Relaxed crystal structures

Gd2O3 (P63mc), relaxed in r2SCAN:
{"group": "P6_3mc", "cell": {"a": 3.686, "c": 24.315}, "sites": [["Gd", "2b", "1/3", "2/3", 0.0285], ["Gd", "2a", 0, 0, 0.1509], ["Gd", "2b", "1/3", "2/3", 0.275], ["Gd", "2a", 0, 0, 0.3967], ["O", "2a", 0, 0, -0.0006], ["O", "2b", "1/3", "2/3", 0.5873], ["O", "2b", "1/3", "2/3", 0.1754], ["O", "2a", 0, 0, 0.2464], ["O", "2b", "1/3", "2/3", 0.8329], ["O", "2b", "1/3", "2/3", 0.4204]]}

Gd2O3 (R-3m), relaxed in r2SCAN:
{"group": "R-3m", "cell": {"a": 3.686, "c": 72.655}, "sites": [["Gd", "6c", 0, 0, 0.3541], ["Gd", "6c", 0, 0, 0.7281], ["Gd", "6c", 0, 0, 0.105], ["Gd", "6c", 0, 0, 0.8126], ["O", "6c", 0, 0, 0.6785], ["O", "6c", 0, 0, 0.0411], ["O", "6c", 0, 0, 0.4038], ["O", "6c", 0, 0, 0.763], ["O", "6c", 0, 0, 0.4589], ["O", "6c", 0, 0, 0.1548]]}

Gd2O3 (Cmce), relaxed in r2SCAN:
{"group": "Cmce", "cell": {"a": 3.932, "b": 6.087, "c": 23.967}, "sites": [["Gd", "8f", 0, 0.1705, 0.062], ["Gd", "8f", 0, 0.2316, 0.8125], ["O", "8f", 0, 0.0208, 0.6239], ["O", "8f", 0, 0.1331, 0.2131], ["O", "8f", 0, 0.1817, 0.9641]]}

Gd3BiO6 (R-3m), relaxed in r2SCAN:
{"group": "R-3m", "cell": {"a": 3.701, "c": 73.708}, "sites": [["Gd", "6c", 0, 0, 0.7327], ["Gd", "6c", 0, 0, 0.106], ["Gd", "6c", 0, 0, 0.8133], ["Bi", "6c", 0, 0, 0.3544], ["O", "3a", 0, 0, 0], ["O", "6c", 0, 0, 0.6984], ["O", "6c", 0, 0, 0.0573], ["O", "6c", 0, 0, 0.4194], ["O", "6c", 0, 0, 0.7813], ["O", "6c", 0, 0, 0.138], ["O", "3b", 0, 0, 0.5]]}

Gd2O3 (R-3m), relaxed in r2SCAN:
{"group": "R-3m", "cell": {"a": 3.694, "c": 90.335}, "sites": [["Gd", "6c", 0, 0, 0.35], ["Gd", "6c", 0, 0, 0.716], ["Gd", "6c", 0, 0, 0.0841], ["Gd", "6c", 0, 0, 0.7837], ["Gd", "6c", 0, 0, 0.1503], ["O", "6c", 0, 0, 0.6762], ["O", "6c", 0, 0, 0.033], ["O", "6c", 0, 0, 0.3898], ["O", "6c", 0, 0, 0.7439], ["O", "6c", 0, 0, 0.434], ["O", "6c", 0, 0, 0.1241], ["O", "6c", 0, 0, 0.8099], ["O", "3b", 0, 0, 0.5]]}

Gd4Bi2O9 (P-3m1), relaxed in r2SCAN:
{"group": "P-3m1", "cell": {"a": 3.76, "c": 17.86}, "sites": [["Gd", "2d", "1/3", "2/3", 0.0811], ["Gd", "2d", "1/3", "2/3", 0.7542], ["Bi", "2d", "1/3", "2/3", 0.412], ["O", "1a", 0, 0, 0], ["O", "2c", 0, 0, 0.3258], ["O", "2d", "1/3", "2/3", 0.2113], ["O", "2d", "1/3", "2/3", 0.5441], ["O", "2d", "1/3", "2/3", 0.8845]]}

Gd3BiO6 (P-3m1), relaxed in r2SCAN:
{"group": "P-3m1", "cell": {"a": 3.752, "c": 23.772}, "sites": [["Gd", "2d", "1/3", "2/3", 0.938], ["Gd", "2d", "1/3", "2/3", 0.1843], ["Gd", "2d", "1/3", "2/3", 0.6915], ["Bi", "2d", "1/3", "2/3", 0.4337], ["O", "2d", "1/3", "2/3", 0.0362], ["O", "2c", 0, 0, 0.1232], ["O", "2d", "1/3", "2/3", 0.7897], ["O", "2d", "1/3", "2/3", 0.2823], ["O", "2c", 0, 0, 0.3687], ["O", "2d", "1/3", "2/3", 0.5332]]}

Gd17Bi7O36 (P3m1), relaxed in r2SCAN:
{"group": "P3m1", "cell": {"a": 7.522, "c": 17.838}, "sites": [["Gd", "1c", "2/3", "1/3", 0.0813], ["Gd", "3d", 0.1674, 0.8326, 0.083], ["Gd", "1b", "1/3", "2/3", 0.2478], ["Gd", "3d", 0.8311, 0.1689, 0.2478], ["Gd", "1c", "2/3", "1/3", 0.4087], ["Bi", "3d", 0.1631, 0.8369, 0.4148], ["Bi", "1b", "1/3", "2/3", 0.5848], ["Bi", "3d", 0.8301, 0.1699, 0.5897], ["Gd", "1c", "2/3", "1/3", 0.7558], ["Gd", "3d", 0.1652, 0.8348, 0.755], ["Gd", "1b", "1/3", "2/3", 0.9194], ["Gd", "3d", 0.8342, 0.1658, 0.9205], ["O", "1a", 0, 0, -0.0002], ["O", "3d", 0.4974, 0.5026, 0.0021], ["O", "1b", "1/3", "2/3", 0.1195], ["O", "3d", 0.8346, 0.1654, 0.1163], ["O", "1c", "2/3", "1/3", 0.2075], ["O", "3d", 0.1688, 0.8312, 0.2154], ["O", "1a", 0, 0, 0.3299], ["O", "3d", 0.5196, 0.4804, 0.3291], ["O", "1b", "1/3", "2/3", 0.4562], ["O", "3d", 0.8362, 0.1638, 0.456], ["O", "1c", "2/3", "1/3", 0.5451], ["O", "3d", 0.1695, 0.8305, 0.5445], ["O", "1a", 0, 0, 0.6787], ["O", "3d", 0.5086, 0.4914, 0.6738], ["O", "1b", "1/3", "2/3", 0.7868], ["O", "3d", 0.8338, 0.1662, 0.7909], ["O", "1c", "2/3", "1/3", 0.8883], ["O", "3d", 0.1671, 0.8329, 0.8851]]}

Gd13Bi3O24 (Pm), relaxed in r2SCAN:
{"group": "Pm", "cell": {"a": 6.563, "b": 3.713, "c": 23.773, "beta": 89.28}, "sites": [["Gd", "1a", 0.6667, 0, 0.062], ["Gd", "1b", 0.1639, 0.5, 0.0616], ["Gd", "1a", 0.3401, 0, 0.1838], ["Gd", "1b", 0.8389, 0.5, 0.1846], ["Gd", "1a", 0.6598, 0, 0.3083], ["Gd", "1b", 0.1679, 0.5, 0.3088], ["Gd", "1a", 0.3293, 0, 0.4307], ["Bi", "1b", 0.8455, 0.5, 0.4343], ["Bi", "1a", 0.6594, 0, 0.5608], ["Bi", "1b", 0.1772, 0.5, 0.5676], ["Gd", "1a", 0.3349, 0, 0.6909], ["Gd", "1b", 0.8483, 0.5, 0.6912], ["Gd", "1a", 0.6658, 0, 0.8145], ["Gd", "1b", 0.1653, 0.5, 0.8162], ["Gd", "1a", 0.3412, 0, 0.9379], ["Gd", "1b", 0.8381, 0.5, 0.9375], ["O", "1a", 0.3363, 0, 0.0364], ["O", "1b", 0.8367, 0.5, 0.0357], ["O", "1a", -0.0008, 0, 0.1226], ["O", "1b", 0.506, 0.5, 0.1238], ["O", "1a", 0.6709, 0, 0.2111], ["O", "1b", 0.166, 0.5, 0.2094], ["O", "1a", 0.3408, 0, 0.28], ["O", "1b", 0.8311, 0.5, 0.2853], ["O", "1a", 0.043, 0, 0.3703], ["O", "1b", 0.4673, 0.5, 0.3708], ["O", "1a", 0.6674, 0, 0.462], ["O", "1b", 0.1607, 0.5, 0.4648], ["O", "1a", 0.3435, 0, 0.5322], ["O", "1b", 0.815, 0.5, 0.5295], ["O", "1a", 0.0232, 0, 0.6337], ["O", "1b", 0.4583, 0.5, 0.6268], ["O", "1a", 0.6696, 0, 0.7142], ["O", "1b", 0.1674, 0.5, 0.7201], ["O", "1a", 0.3381, 0, 0.7906], ["O", "1b", 0.8351, 0.5, 0.7884], ["O", "1a", -0.0013, 0, 0.8762], ["O", "1b", 0.5061, 0.5, 0.8771], ["O", "1a", 0.6681, 0, 0.9641], ["O", "1b", 0.1687, 0.5, 0.9633]]}

Gd2O3 (R-3m), relaxed in r2SCAN:
{"group": "R-3m", "cell": {"a": 3.686, "c": 72.645}, "sites": [["Gd", "6c", 0, 0, 0.687], ["Gd", "6c", 0, 0, 0.0638], ["Gd", "6c", 0, 0, 0.7715], ["Gd", "6c", 0, 0, 0.1463], ["O", "3a", 0, 0, 0], ["O", "6c", 0, 0, 0.3627], ["O", "6c", 0, 0, 0.7218], ["O", "6c", 0, 0, 0.4178], ["O", "6c", 0, 0, 0.1137], ["O", "6c", 0, 0, 0.804], ["O", "3b", 0, 0, 0.5]]}
